Relaxed crystal structures

LaIr2Ga3 (Cmcm), relaxed in r2SCAN:
{"group": "Cmcm", "cell": {"a": 9.779, "b": 7.917, "c": 5.666}, "sites": [["La", "4c", 0, 0.1537, 0.25], ["Ir", "8e", 0.2889, 0, 0], ["Ga", "4c", 0, 0.5473, 0.25], ["Ga", "8g", 0.177, 0.7818, 0.25]]}

Li3LaAs2 (P-3m1), relaxed in r2SCANh:
{"group": "P-3m1", "cell": {"a": 4.348, "c": 7.058}, "sites": [["La", "1a", 0, 0, 0], ["As", "2d", "1/3", "2/3", 0.2606], ["Li", "2d", "1/3", "2/3", 0.6385], ["Li", "1b", 0, 0, 0.5]]}

LaCu3As2 (P-3m1), relaxed in r2SCAN:
{"group": "P-3m1", "cell": {"a": 4.156, "c": 6.975}, "sites": [["La", "1a", 0, 0, 0], ["As", "2d", "1/3", "2/3", 0.2671], ["Cu", "2d", "1/3", "2/3", 0.6386], ["Cu", "1b", 0, 0, 0.5]]}

LaCu3As2 (C2/m), relaxed in r2SCAN:
{"group": "C2/m", "cell": {"a": 7.105, "b": 4.256, "c": 6.956, "beta": 94.54}, "sites": [["La", "2a", 0, 0, 0], ["As", "4i", 0.6863, 0, 0.2691], ["Cu", "4i", 0.6459, 0, 0.6406], ["Cu", "2c", 0, 0, 0.5]]}

K3LaAs2 (Ibam), relaxed in r2SCAN:
{"group": "Ibam", "cell": {"a": 8.06, "b": 15.639, "c": 7.644}, "sites": [["La", "4a", 0, 0, 0.25], ["K", "4b", 0.5, 0, 0.25], ["K", "8j", 0.305, 0.3023, 0], ["As", "8j", 0.2027, 0.101, 0]]}

LaAl2As3 (Cmc21), relaxed in r2SCAN:
{"group": "Cmc2_1", "cell": {"a": 12.948, "b": 7.655, "c": 6.484}, "sites": [["La", "4a", 0, 0.31, 0.99], ["Al", "8b", 0.1729, 0.8331, 0.0559], ["As", "8b", 0.1984, 0.8719, 0.4254], ["As", "4a", 0, 0.2955, 0.4848]]}

Li3LaAs2 (Pmn21), relaxed in r2SCAN:
{"group": "Pmn2_1", "cell": {"a": 4.348, "b": 7.183, "c": 7.868}, "sites": [["La", "2a", 0, 0.7671, 0.685], ["Li", "2a", 0, 0.28, 0.8187], ["Li", "2a", 0, 0.8725, 0.0864], ["Li", "2a", 0, 0.3917, 0.4451], ["As", "2a", 0, 0.0225, 0.3896], ["As", "2a", 0, 0.5103, 0.0917]]}

Li3LaAs2 (R-3m), relaxed in r2SCAN:
{"group": "R-3m", "cell": {"a": 4.322, "c": 22.08}, "sites": [["La", "3a", 0, 0, 0], ["Li", "3b", 0, 0, 0.5], ["Li", "6c", 0, 0, 0.1333], ["As", "6c", 0, 0, 0.2464]]}
